Relaxed crystal structures

Cu9S5 (R-3m), relaxed in r2SCAN:
{"group": "R-3m", "cell": {"a": 3.853, "c": 48.072}, "sites": [["Cu", "3a", 0, 0, 0], ["Cu", "6c", 0, 0, 0.1481], ["Cu", "6c", 0, 0, 0.2517], ["Cu", "6c", 0, 0, 0.3625], ["Cu", "6c", 0, 0, 0.449], ["S", "3b", 0, 0, 0.5], ["S", "6c", 0, 0, 0.1], ["S", "6c", 0, 0, 0.2986]]}
